Relaxed point defects in AlCuO2 (P63/mmc)

Each is one defect in a periodic cell, named by the atoms that it adds and removes. Nearby atoms may have rearranged, and its site needn't be the most stable one. Unless it was free, the lattice is the bulk crystal's, which may come from another functional.

O in place of one Cu atom (Al24Cu23O49, charge -3), loosely relaxed in r2SCAN:
96
Lattice="8.5348 4.9276 0 0 9.8551 0 0 0 11.2951" pbc="T T T"
Al 2.844 4.889 0.012
Al 5.717 4.884 0.014
Al 1.423 7.36 0.013
Al 7.112 7.359 0.028
Al 2.846 9.816 0.012
Al 4.267 12.287 0.012
Al 7.112 12.329 0.047
Al 8.509 14.738 0.015
O 0.039 1.596 0.895
O 1.415 4.07 0.95
O 2.835 6.534 0.948
O 5.649 6.526 0.891
O 4.276 8.996 0.944
O 7.111 9.046 0.888
O 2.855 11.462 0.948
O 7.112 13.941 0.909
O 4.254 4.063 0.96
O 0.011 6.544 0.959
O 1.437 8.991 0.961
O 5.678 11.471 0.961
Cu 0.269 1.516 2.786
Cu 1.414 4.062 2.831
Cu 4.22 4.099 2.839
Cu 5.414 6.431 2.78
Cu 0.024 6.478 2.842
Cu 2.857 6.522 2.838
Cu 1.47 9.029 2.84
Cu 4.271 8.995 2.825
Cu 7.119 9.274 2.789
Cu 5.669 11.408 2.841
Cu 2.827 11.456 2.841
O 7.104 7.348 3.093
O 0.165 1.526 4.713
O 4.245 4.046 4.709
O 1.429 4.073 4.7
O 5.51 6.439 4.704
O 0.017 6.545 4.715
O 2.819 6.527 4.72
O 1.442 8.978 4.71
O 4.262 8.999 4.696
O 7.118 9.172 4.729
O 2.866 11.457 4.723
O 5.673 11.471 4.712
O 7.112 13.917 4.727
Al 7.098 7.338 4.918
Al 7.113 12.321 5.613
Al 1.422 2.418 5.707
Al 2.843 4.882 5.654
Al 5.718 4.868 5.656
Al 4.264 7.341 5.7
Al 1.422 7.356 5.655
Al 2.845 9.812 5.652
Al 5.696 9.827 5.699
Al 8.533 9.827 5.706
Al 4.267 12.281 5.656
Al 8.504 14.729 5.657
O 2.852 3.24 6.634
O 0.063 3.288 6.607
O 1.431 5.72 6.633
O 7.109 5.702 6.585
O 0.026 8.164 6.636
O 2.845 8.171 6.63
O 5.65 8.198 6.584
O 4.263 10.639 6.631
O 5.664 13.088 6.636
O 4.235 5.679 6.652
O 1.454 10.609 6.654
O 7.112 10.702 6.654
Cu 7.112 5.784 8.422
Cu 5.725 8.161 8.427
Cu 8.514 8.171 8.437
Cu 2.84 3.249 8.485
Cu 1.428 5.713 8.484
Cu 4.24 5.677 8.486
Cu 0.025 8.169 8.481
Cu 2.846 8.176 8.481
Cu 1.444 10.612 8.488
Cu 4.264 10.637 8.483
Cu 7.111 10.71 8.489
Cu 5.666 13.095 8.481
O 2.838 3.246 10.339
O 0.004 3.263 10.306
O 1.423 5.714 10.338
O 4.246 5.69 10.325
O 7.115 5.743 10.289
O 0.027 8.171 10.328
O 2.851 8.173 10.335
O 5.687 8.192 10.299
O 1.443 10.621 10.329
O 4.265 10.642 10.336
O 7.113 10.695 10.33
O 5.663 13.1 10.328
Al 1.417 2.422 11.277
Al 4.272 7.348 11.269
Al 5.697 9.833 11.274
Al 8.528 9.833 11.278

O in place of one Cu atom (Al24Cu23O49, charge -2, atomic moments summing to 1 μB), relaxed in r2SCAN:
96
Lattice="8.5348 4.9276 0 0 9.8551 0 0 0 11.2951" pbc="T T T"
Al 2.848 4.894 0.011
Al 5.723 4.888 0.009
Al 1.424 7.365 0.013
Al 7.116 7.366 0.004
Al 2.848 9.823 0.01
Al 4.272 12.29 0.012
Al 7.117 12.335 0.047
Al 8.51 14.745 0.011
O 0.035 1.614 0.908
O 5.658 6.534 0.91
O 7.119 9.037 0.902
O 7.116 13.952 0.908
O 1.42 4.075 0.954
O 4.261 4.072 0.972
O 0.014 6.547 0.965
O 2.845 6.538 0.963
O 1.436 9.003 0.968
O 4.279 9.001 0.952
O 2.853 11.469 0.959
O 5.685 11.471 0.968
Cu 0.236 1.564 2.797
Cu 1.424 4.076 2.829
Cu 4.222 4.059 2.837
Cu 5.428 6.426 2.801
Cu 0.012 6.469 2.84
Cu 2.824 6.52 2.841
Cu 1.47 9.008 2.835
Cu 4.256 9.012 2.825
Cu 7.142 9.189 2.798
Cu 5.68 11.403 2.838
Cu 2.835 11.466 2.839
O 7.06 7.249 3.148
O 0.177 1.54 4.695
O 4.241 4.041 4.697
O 1.431 4.073 4.694
O 5.487 6.439 4.696
O 0.012 6.544 4.707
O 2.812 6.524 4.712
O 1.442 8.976 4.697
O 4.258 8.996 4.69
O 7.122 9.144 4.711
O 2.871 11.454 4.713
O 5.675 11.468 4.702
O 7.109 13.921 4.721
Al 7.095 7.318 5.162
Al 5.706 4.863 5.637
Al 7.112 12.322 5.611
Al 8.513 14.728 5.628
Al 1.431 2.418 5.695
Al 2.839 4.881 5.657
Al 4.25 7.34 5.693
Al 1.415 7.352 5.658
Al 2.846 9.811 5.652
Al 5.699 9.825 5.678
Al 8.529 9.827 5.687
Al 4.269 12.274 5.658
O 7.109 5.769 6.531
O 2.847 3.237 6.63
O 0.019 3.26 6.576
O 1.422 5.711 6.631
O 4.233 5.677 6.649
O 0.02 8.174 6.629
O 2.843 8.167 6.627
O 5.68 8.176 6.559
O 1.449 10.609 6.643
O 4.268 10.632 6.627
O 7.111 10.692 6.642
O 5.666 13.096 6.631
Cu 7.115 5.809 8.399
Cu 5.727 8.164 8.421
Cu 8.509 8.172 8.427
Cu 2.844 3.249 8.486
Cu 1.425 5.714 8.486
Cu 4.244 5.682 8.488
Cu 0.021 8.176 8.478
Cu 2.846 8.178 8.484
Cu 1.441 10.614 8.484
Cu 4.268 10.636 8.483
Cu 7.112 10.702 8.485
Cu 5.67 13.098 8.48
O 0.009 3.271 10.3
O 2.845 3.251 10.342
O 1.431 5.721 10.342
O 4.255 5.699 10.334
O 7.116 5.752 10.279
O 0.03 8.176 10.327
O 2.853 8.177 10.342
O 5.691 8.195 10.3
O 1.442 10.63 10.331
O 4.268 10.646 10.34
O 7.116 10.692 10.334
O 5.666 13.102 10.33
Al 1.42 2.43 11.272
Al 4.276 7.356 11.272
Al 5.701 9.837 11.279
Al 8.532 9.838 11.279

O in place of one Al atom (Al23Cu24O49, charge +1), loosely relaxed in r2SCAN:
96
Lattice="8.5348 4.9276 0 0 9.8551 0 0 0 11.2951" pbc="T T T"
Al 1.395 2.408 0.015
Al 4.258 2.459 0.004
Al 0 4.904 0.001
Al 2.83 4.915 -0.001
Al 4.248 7.402 0.006
Al 7.117 7.366 0.006
Al 5.667 9.844 0.001
Al 2.78 9.859 0.01
O 8.144 14.552 0.417
O 4.302 4.112 0.944
O 5.711 11.521 0.94
O 1.433 4.119 0.974
O 2.852 6.535 0.956
O 5.672 6.55 0.961
O 4.278 9.039 0.975
O 7.085 9.062 0.961
O 2.861 11.505 1.009
O 8.508 11.488 0.958
O 7.033 13.905 1.004
O 8.511 6.832 1.111
O 1.611 8.888 1.09
Cu 1.428 4.098 2.822
Cu 4.291 4.11 2.799
Cu 2.841 6.557 2.806
Cu 5.664 6.572 2.81
Cu 4.268 9.041 2.827
Cu 7.103 9.047 2.81
Cu 5.706 11.523 2.796
Cu 8.525 11.483 2.805
Cu 7.14 13.964 2.849
Cu 0.007 1.831 2.882
Cu 1.574 8.954 2.867
Cu 2.865 11.508 2.852
O 2.844 1.645 4.713
O 0.012 1.651 4.717
O 1.427 4.104 4.69
O 4.268 4.109 4.668
O 7.126 4.119 4.692
O 0.006 6.57 4.67
O 2.847 6.575 4.675
O 5.695 6.58 4.675
O 1.435 9.046 4.709
O 4.269 9.044 4.694
O 7.115 9.036 4.679
O 5.691 11.502 4.666
Al 4.274 2.47 5.648
Al 0.005 4.931 5.644
Al 2.849 4.932 5.643
Al 5.691 4.933 5.634
Al 1.431 7.391 5.647
Al 4.27 7.398 5.643
Al 5.693 9.861 5.646
Al 7.117 12.321 5.631
Al 0.01 0.007 5.668
Al 1.431 2.47 5.683
Al 7.114 7.402 5.655
Al 2.852 9.861 5.68
O 1.425 0.822 6.647
O 0.002 3.298 6.629
O 2.86 3.297 6.625
O 1.426 5.753 6.613
O 4.273 5.754 6.595
O 7.109 5.756 6.603
O 0.004 8.21 6.595
O 2.853 8.209 6.625
O 5.693 8.216 6.62
O 4.284 10.686 6.628
O 7.117 10.683 6.597
O 5.7 13.144 6.598
Cu 6.993 5.848 8.445
Cu 0.019 8.074 8.434
Cu 1.45 0.84 8.518
Cu 0.01 3.285 8.489
Cu 2.857 3.281 8.496
Cu 1.421 5.735 8.486
Cu 4.243 5.764 8.451
Cu 2.856 8.208 8.487
Cu 5.666 8.209 8.491
Cu 7.107 10.648 8.452
Cu 4.264 10.693 8.496
Cu 5.688 13.135 8.453
O 6.904 5.876 10.215
O 0.002 7.938 10.198
O 1.547 0.894 10.313
O 2.859 3.293 10.348
O 1.421 5.707 10.336
O 4.206 5.759 10.303
O 2.84 8.209 10.329
O 5.661 8.226 10.34
O 8.528 8.206 10.33
O 7.085 10.608 10.301
O 4.281 10.683 10.345
O 5.707 13.149 10.305
Al 5.647 4.972 11.188
Al 7.13 12.254 11.181
Al 1.398 7.403 11.286

O in place of one Al atom (Al23Cu24O49, charge -1, atomic moments summing to 2.1 μB), loosely relaxed in r2SCAN:
96
Lattice="8.5348 4.9276 0 0 9.8551 0 0 0 11.2951" pbc="T T T"
O 1.44 4.14 0.94
O 4.23 4.105 0.942
O 2.863 6.551 0.94
O 4.302 9.033 0.938
O 7.102 9.064 0.94
O 5.672 11.466 0.945
O 2.858 1.651 0.953
O 0.013 1.904 0.993
O 0.002 6.565 0.955
O 5.684 6.576 0.957
O 1.647 8.921 0.989
O 6.87 13.819 1.004
Cu 2.877 1.663 2.794
Cu 0.026 1.814 2.781
Cu 1.429 4.102 2.786
Cu 4.242 4.093 2.789
O 8.453 4.905 2.837
Cu -0.001 6.524 2.795
Cu 2.849 6.575 2.787
Cu 5.65 6.592 2.795
Cu 1.563 8.984 2.776
Cu 4.257 9.036 2.785
Cu 7.114 9.047 2.787
Cu 5.683 11.478 2.789
Cu 6.905 13.827 2.794
O 2.841 1.64 4.665
O 0.002 1.711 4.681
O 1.42 4.109 4.662
O 4.251 4.098 4.665
O 2.843 6.562 4.663
O 5.683 6.565 4.663
O 1.478 9.003 4.678
O 4.268 9.03 4.662
O 7.106 9.037 4.663
O 5.678 11.484 4.664
O 8.529 11.493 4.664
O 7.028 13.909 4.684
Al 8.527 4.923 5.523
Al 1.417 2.466 5.641
Al 4.254 2.455 5.626
Al 2.837 4.924 5.627
Al 5.676 4.919 5.641
Al 1.423 7.388 5.635
Al 4.267 7.385 5.624
Al 7.109 7.392 5.636
Al 2.843 9.846 5.639
Al 5.684 9.847 5.627
Al 8.531 9.856 5.624
Al 7.101 12.309 5.643
O 1.407 0.812 6.571
O 2.836 3.281 6.594
O 1.419 5.748 6.589
O 4.263 5.74 6.589
O 7.119 5.735 6.567
O 2.859 8.197 6.595
O 5.689 8.207 6.589
O 8.53 8.23 6.598
O 4.261 10.669 6.591
O 7.105 10.674 6.591
O 5.661 13.121 6.603
O 8.529 13.151 6.567
Cu 1.447 0.835 8.442
Cu 7.088 5.754 8.446
Cu 2.871 8.194 8.449
Cu 8.532 13.122 8.444
Cu 2.838 3.28 8.465
Cu 5.659 3.269 8.455
Cu 4.266 5.747 8.463
Cu 1.415 5.751 8.462
Cu 5.691 8.205 8.462
Cu 8.528 8.239 8.451
Cu 4.264 10.676 8.463
Cu 7.114 10.681 8.464
O 1.593 0.924 10.218
O 6.951 5.84 10.229
O 8.533 12.956 10.226
O 0.003 3.318 10.281
O 2.855 3.308 10.31
O 5.665 3.271 10.283
O 1.434 5.737 10.31
O 4.249 5.746 10.312
O 2.875 8.201 10.279
O 5.687 8.231 10.311
O 4.291 10.677 10.309
O 7.101 10.663 10.311
Al 2.786 9.861 11.249
Al 1.398 2.413 11.252
Al 4.267 2.464 11.281
Al 0.002 4.934 11.279
Al 2.845 4.935 11.274
Al 5.75 4.932 11.258
Al 7.148 7.335 11.257
Al 4.271 7.392 11.276
Al 1.391 7.455 11.255
Al 5.693 9.854 11.273
Al 7.147 12.37 11.254

O in place of one Al atom (Al23Cu24O49, charge -3), loosely relaxed in r2SCAN:
96
Lattice="8.5348 4.9276 0 0 9.8551 0 0 0 11.2951" pbc="T T T"
Al 7.156 7.292 0.02
Al 1.375 7.451 0.001
O 4.203 4.087 0.924
O 1.44 4.155 0.933
O 2.851 6.53 0.932
O 4.298 9.011 0.936
O 7.082 9.05 0.937
O 5.651 11.438 0.919
O 5.648 6.549 0.963
O 2.861 11.497 0.959
O 8.507 11.468 0.958
O 6.689 13.66 1.015
O 0.055 1.997 1.072
O 1.681 8.887 1.051
O 7.773 4.794 1.324
Cu 2.849 1.647 2.803
Cu 1.43 4.108 2.787
Cu 4.234 4.117 2.78
Cu 0.001 6.568 2.802
Cu 2.846 6.573 2.786
Cu 5.703 6.555 2.811
Cu 1.501 9.014 2.836
Cu 4.263 9.02 2.788
Cu 7.117 9.032 2.79
Cu 5.678 11.45 2.776
Cu 0.06 1.781 2.856
Cu 7.458 4.439 3.034
O 0.023 1.658 4.733
O 2.857 1.652 4.681
O 1.438 4.118 4.673
O 4.288 4.121 4.664
O 0.014 6.589 4.682
O 2.859 6.582 4.671
O 5.713 6.577 4.693
O 4.283 9.041 4.671
O 7.129 9.041 4.675
O 1.436 9.052 4.718
O 5.709 11.509 4.659
O 7.13 4.116 4.787
Al 4.283 2.473 5.614
Al 0.018 4.939 5.625
Al 2.859 4.938 5.619
Al 1.441 7.405 5.643
Al 4.285 7.402 5.627
Al 2.862 9.865 5.641
Al 5.705 9.864 5.619
Al 0.026 0.016 5.709
Al 1.44 2.478 5.65
Al 5.703 4.94 5.663
Al 7.132 7.404 5.655
Al 7.129 12.325 5.654
O 0.018 3.315 6.6
O 2.864 3.299 6.582
O 1.44 5.759 6.586
O 4.276 5.756 6.585
O 7.125 5.774 6.636
O 0.028 8.211 6.628
O 2.874 8.217 6.591
O 5.704 8.227 6.592
O 1.453 10.692 6.622
O 4.288 10.685 6.579
O 7.125 10.683 6.581
O 5.686 13.136 6.591
Cu 7.115 10.651 8.45
Cu 5.655 13.112 8.443
Cu 0.002 3.3 8.462
Cu 2.84 3.284 8.457
Cu 1.418 5.759 8.462
Cu 4.259 5.753 8.455
Cu 7.096 5.759 8.504
Cu 0.009 8.193 8.495
Cu 2.86 8.204 8.456
Cu 5.698 8.199 8.471
Cu 1.455 10.691 8.492
Cu 4.262 10.661 8.456
O 2.835 3.294 10.307
O 1.409 5.732 10.311
O 4.223 5.736 10.303
O 6.941 5.798 10.29
O 2.851 8.186 10.292
O 5.675 8.195 10.319
O 8.525 8.216 10.296
O 4.27 10.643 10.307
O 7.089 10.618 10.298
O 1.563 10.755 10.277
O 8.507 12.955 10.281
O 5.628 13.086 10.267
Al 5.678 4.915 11.23
Al 7.12 12.277 11.199
Al 1.398 2.411 11.271
Al 2.82 4.924 11.267
Al 4.254 7.38 11.283
Al 2.768 9.838 11.283
Al 5.672 9.816 11.269
Al 8.528 9.829 11.286
Al 4.241 12.29 11.27

O in place of one Al atom (Al23Cu24O49, charge -5), loosely relaxed in r2SCAN:
96
Lattice="8.5348 4.9276 0 0 9.8551 0 0 0 11.2951" pbc="T T T"
O 2.837 1.64 0.937
O 1.423 4.136 0.924
O 4.217 4.094 0.925
O 2.855 6.535 0.925
O 5.669 6.569 0.944
O 4.292 9.023 0.924
O 7.087 9.062 0.925
O 5.652 11.461 0.926
O 8.521 11.484 0.942
O 6.891 3.978 0.957
O 8.524 6.804 0.953
O 1.62 8.908 0.952
Cu 2.824 1.641 2.792
Cu 1.401 4.093 2.793
Cu 4.29 4.09 2.794
Cu 2.837 6.589 2.796
Cu 5.686 6.568 2.797
Cu 8.528 6.847 2.774
Cu 1.658 8.885 2.773
Cu 4.244 9.026 2.794
Cu 7.132 9.022 2.795
Cu 5.69 11.521 2.795
Cu 8.52 11.506 2.796
Cu 6.892 13.823 2.774
O 0.014 9.862 3.159
O 2.857 1.651 4.669
O 1.438 4.135 4.692
O 4.251 4.106 4.695
O 2.865 6.548 4.697
O 0.003 6.562 4.675
O 5.683 6.579 4.674
O 8.532 6.781 4.703
O 1.602 8.926 4.702
O 4.299 9.035 4.693
O 7.105 9.062 4.695
O 5.68 11.482 4.696
O 6.956 13.87 4.708
Al 0.018 0.011 4.974
Al 4.265 2.463 5.623
Al 0.004 4.939 5.625
Al 2.852 4.928 5.632
Al 4.279 7.389 5.624
Al 5.695 9.859 5.632
Al 1.423 2.478 5.664
Al 5.694 4.926 5.674
Al 1.435 7.388 5.674
Al 7.115 7.404 5.674
Al 2.856 9.849 5.664
Al 7.112 12.322 5.675
O 1.437 0.83 6.523
O 0.006 3.342 6.624
O 2.847 3.288 6.602
O 1.433 5.747 6.604
O 4.269 5.746 6.606
O 7.085 5.775 6.555
O 0.009 8.178 6.552
O 2.898 8.188 6.624
O 5.693 8.224 6.605
O 4.27 10.676 6.6
O 7.111 10.678 6.606
O 5.65 13.116 6.627
Cu 1.408 0.815 8.392
Cu 7.109 5.748 8.415
Cu 8.532 13.138 8.413
Cu 0 3.337 8.457
Cu 2.833 3.276 8.469
Cu 4.274 5.745 8.474
Cu 1.415 5.754 8.47
Cu 2.889 8.185 8.457
Cu 5.691 8.205 8.471
Cu 4.251 10.673 8.467
Cu 7.11 10.682 8.474
Cu 5.642 13.11 8.462
O 1.591 0.92 10.187
O 6.924 5.843 10.206
O 8.521 12.929 10.204
O 2.837 3.3 10.314
O 5.636 3.255 10.279
O 1.423 5.732 10.315
O 4.236 5.736 10.318
O 2.876 8.181 10.273
O 5.676 8.224 10.316
O 8.523 8.256 10.274
O 4.274 10.664 10.313
O 7.085 10.655 10.318
Al 1.37 2.394 11.246
Al 2.758 9.846 11.246
Al 4.25 2.454 11.284
Al 2.831 4.922 11.283
Al 5.751 4.919 11.256
Al 7.14 7.322 11.253
Al 4.259 7.383 11.285
Al 1.376 7.45 11.252
Al 5.676 9.848 11.283
Al 8.523 9.854 11.285
Al 7.134 12.377 11.253

O in place of one Al atom (Al23Cu24O49, charge -2, atomic moments summing to 1 μB), relaxed in r2SCAN:
96
Lattice="8.5348 4.9276 0 0 9.8551 0 0 0 11.2951" pbc="T T T"
O 1.441 4.143 0.945
O 4.231 4.104 0.947
O 2.864 6.55 0.943
O 4.302 9.031 0.942
O 7.101 9.063 0.944
O 5.67 11.464 0.949
O 2.859 1.651 0.958
O 0.017 1.911 0.998
O 0.002 6.562 0.96
O 5.685 6.575 0.961
O 1.65 8.916 0.991
O 6.871 13.813 1.007
Cu 2.878 1.664 2.795
Cu 0.032 1.828 2.784
Cu 1.429 4.103 2.787
Cu 4.244 4.094 2.789
O 8.447 4.919 2.838
Cu 2.846 6.578 2.787
Cu 5.649 6.591 2.796
Cu 1.557 8.985 2.775
Cu 4.255 9.035 2.786
Cu 7.113 9.045 2.788
Cu 5.684 11.479 2.789
Cu 8.534 11.45 2.796
Cu 6.907 13.82 2.794
O 2.842 1.641 4.662
O 0.003 1.718 4.678
O 1.421 4.111 4.66
O 4.251 4.101 4.662
O 2.842 6.563 4.661
O 5.683 6.567 4.661
O 1.477 9.002 4.673
O 4.267 9.03 4.66
O 7.104 9.038 4.661
O 5.677 11.484 4.661
O 8.528 11.492 4.662
O 7.027 13.907 4.679
Al 8.527 4.925 5.524
Al 1.417 2.467 5.648
Al 4.254 2.457 5.63
Al 2.837 4.925 5.631
Al 5.678 4.919 5.646
Al 1.421 7.39 5.64
Al 4.267 7.385 5.627
Al 7.11 7.392 5.641
Al 2.841 9.847 5.644
Al 5.683 9.848 5.63
Al 8.53 9.857 5.628
Al 7.1 12.31 5.648
O 1.406 0.812 6.559
O 2.836 3.283 6.584
O 1.419 5.749 6.581
O 4.262 5.741 6.582
O 7.12 5.736 6.556
O 2.86 8.197 6.588
O 5.688 8.208 6.582
O 8.529 8.234 6.591
O 4.261 10.669 6.582
O 7.104 10.673 6.582
O 5.66 13.121 6.593
O 8.529 13.151 6.556
Cu 1.427 0.826 8.44
Cu 7.109 5.744 8.445
Cu 2.868 8.196 8.449
Cu 8.524 13.134 8.442
Cu 2.839 3.28 8.464
Cu 5.658 3.266 8.453
Cu 4.272 5.746 8.464
Cu 1.415 5.756 8.462
Cu 5.695 8.201 8.463
Cu 8.532 8.242 8.451
Cu 4.258 10.674 8.462
Cu 7.111 10.678 8.464
O 1.596 0.924 10.226
O 6.953 5.84 10.238
O 8.533 12.952 10.233
O 0.004 3.32 10.288
O 2.856 3.31 10.319
O 1.436 5.736 10.318
O 4.251 5.746 10.32
O 2.877 8.198 10.285
O 5.687 8.229 10.319
O 4.293 10.675 10.317
O 7.1 10.66 10.319
O 5.664 13.124 10.292
Al 1.4 2.411 11.244
Al 1.389 7.454 11.249
Al 2.784 9.861 11.243
Al 7.148 12.368 11.246
Al 4.266 2.463 11.276
Al 0.002 4.933 11.276
Al 2.846 4.933 11.272
Al 5.755 4.93 11.252
Al 7.151 7.331 11.252
Al 4.273 7.39 11.275
Al 5.692 9.852 11.271

O in place of one Al atom (Al23Cu24O49, charge -4, atomic moments summing to 1 μB), relaxed in r2SCAN:
96
Lattice="8.5348 4.9276 0 0 9.8551 0 0 0 11.2951" pbc="T T T"
O 1.43 4.126 0.942
O 4.233 4.089 0.934
O 2.859 6.532 0.934
O 5.679 6.562 0.946
O 4.288 9.018 0.936
O 7.092 9.056 0.939
O 2.84 11.489 0.945
O 5.66 11.462 0.933
O 8.527 11.478 0.946
O 8.526 6.797 0.973
O 1.605 8.902 0.962
O 6.917 13.835 0.96
Cu 2.864 1.653 2.793
Cu 1.437 4.123 2.795
Cu 4.293 4.094 2.793
Cu 2.83 6.578 2.796
Cu 5.663 6.573 2.793
Cu 8.521 6.854 2.785
Cu 1.584 8.881 2.775
Cu 4.254 9.026 2.794
Cu 7.102 9.062 2.796
Cu 5.695 11.528 2.794
Cu 8.519 11.487 2.796
Cu 6.95 13.831 2.774
O 0.04 0.104 3.185
O 2.848 1.651 4.665
O 1.434 4.139 4.681
O 4.246 4.104 4.682
O 2.86 6.548 4.688
O 5.68 6.58 4.666
O 8.525 6.806 4.688
O 1.574 8.922 4.687
O 4.287 9.032 4.682
O 7.096 9.069 4.685
O 5.671 11.481 4.687
O 8.532 11.485 4.672
O 6.969 13.868 4.686
Al 0.005 0.026 5.148
Al 4.258 2.461 5.624
Al 2.849 4.93 5.635
Al 5.69 4.919 5.649
Al 4.273 7.387 5.626
Al 2.845 9.843 5.647
Al 5.683 9.861 5.636
Al 8.532 9.869 5.63
Al 1.419 2.487 5.657
Al 1.429 7.387 5.665
Al 7.108 7.416 5.663
Al 7.103 12.321 5.659
O 1.402 0.818 6.501
O 7.126 5.751 6.512
O 0 8.214 6.53
O 2.839 3.287 6.599
O 5.649 3.265 6.614
O 4.275 5.743 6.598
O 1.427 5.752 6.603
O 2.886 8.19 6.617
O 5.69 8.218 6.601
O 8.534 8.27 6.624
O 4.255 10.672 6.596
O 7.104 10.683 6.603
Cu 1.396 0.807 8.39
Cu 7.129 5.737 8.394
Cu 8.531 13.143 8.402
Cu 2.835 3.273 8.473
Cu 4.279 5.74 8.471
Cu 1.416 5.751 8.476
Cu 2.881 8.186 8.457
Cu 5.69 8.203 8.475
Cu 8.533 8.258 8.464
Cu 4.246 10.668 8.469
Cu 7.108 10.682 8.476
Cu 5.648 13.113 8.455
O 6.931 5.843 10.191
O 1.59 10.769 10.189
O 8.528 12.917 10.193
O 2.842 3.295 10.323
O 1.432 5.72 10.324
O 4.244 5.732 10.319
O 2.875 8.179 10.281
O 5.679 8.223 10.325
O 8.529 8.245 10.289
O 7.089 10.648 10.323
O 4.276 10.659 10.318
O 5.646 13.107 10.279
Al 1.378 2.385 11.247
Al 5.766 4.913 11.248
Al 7.141 7.315 11.248
Al 1.378 7.442 11.246
Al 2.756 9.841 11.248
Al 7.141 12.373 11.248
Al 2.842 4.916 11.285
Al 4.264 7.377 11.284
Al 5.679 9.847 11.285
Al 8.527 9.849 11.287
Al 4.257 12.305 11.283

Cu in place of one O atom (Al24Cu25O47, charge +1), loosely relaxed in r2SCAN:
96
Lattice="8.5348 4.9276 0 0 9.8551 0 0 0 11.2951" pbc="T T T"
Al 5.689 4.966 0.012
Al 2.846 9.892 0.013
Al 0.001 9.837 0.069
O 2.861 1.699 0.934
O 4.262 4.149 0.949
O 1.427 4.169 0.943
O 0 6.598 0.95
O 2.849 6.602 0.946
O 5.674 6.625 0.936
O 4.274 9.077 0.949
O 7.108 9.099 0.938
O 5.687 11.53 0.945
O 7.088 4.11 0.984
O 1.447 9.037 0.984
Cu 0.011 2.695 1.805
Cu 2.758 1.669 2.804
Cu 4.267 4.122 2.812
Cu 1.552 4.251 2.837
Cu 0 6.578 2.816
Cu 2.872 6.582 2.81
Cu 5.774 6.587 2.806
Cu 1.517 8.922 2.848
Cu 4.27 9.05 2.812
Cu 6.989 9.172 2.831
Cu 5.667 11.508 2.81
Cu 7.008 13.849 2.847
Cu 8.525 5.836 2.956
O 1.425 4.1 4.678
O 4.269 4.096 4.669
O -0.001 6.563 4.677
O 2.849 6.559 4.669
O 5.705 6.551 4.673
O 1.422 9.013 4.704
O 4.265 9.023 4.67
O 7.109 9.027 4.676
O 2.828 11.48 4.672
O 5.685 11.487 4.669
O 7.111 13.941 4.704
O 0 1.593 4.758
Al 1.416 2.44 5.644
Al 0 4.916 5.635
Al 2.846 4.915 5.639
Al 4.274 7.378 5.627
Al 7.118 7.367 5.644
Al 5.688 9.842 5.638
Al 4.26 12.305 5.627
Al 5.689 4.915 5.653
Al 1.425 7.374 5.651
Al 0 9.838 5.717
Al 2.846 9.842 5.651
Al 7.109 12.302 5.651
O 0 3.283 6.601
O 2.845 3.272 6.588
O 1.425 5.737 6.595
O 4.266 5.739 6.592
O 0 8.188 6.627
O 2.855 8.194 6.601
O 5.692 8.2 6.588
O 1.443 10.653 6.649
O 4.269 10.667 6.591
O 7.11 10.664 6.595
O 5.68 13.122 6.601
O 7.093 5.726 6.65
Cu 2.865 3.312 8.435
Cu 1.427 5.766 8.447
Cu 4.281 5.77 8.449
Cu 5.671 8.239 8.436
Cu 4.252 10.697 8.448
Cu 7.108 10.695 8.446
Cu 1.398 0.82 8.511
Cu 5.69 3.304 8.458
Cu 7.141 5.753 8.512
Cu -0.001 8.226 8.487
Cu 2.846 8.232 8.458
Cu 8.532 8.217 8.458
O 0.001 3.298 10.344
O 2.878 3.349 10.295
O 5.701 3.334 10.324
O 1.429 5.786 10.311
O 4.287 5.796 10.314
O 2.835 8.26 10.325
O 5.659 8.275 10.296
O 4.248 10.723 10.313
O 7.107 10.714 10.309
O 1.369 0.865 10.406
O 7.168 5.794 10.407
O 0 8.245 10.35
Al 1.509 2.527 11.19
Al 7.028 7.455 11.196
Al 4.287 2.51 11.281
Al 0 4.996 11.253
Al 2.87 4.987 11.261
Al 1.427 7.42 11.283
Al 4.249 7.438 11.282
Al 5.666 9.914 11.26
Al 7.109 12.347 11.282
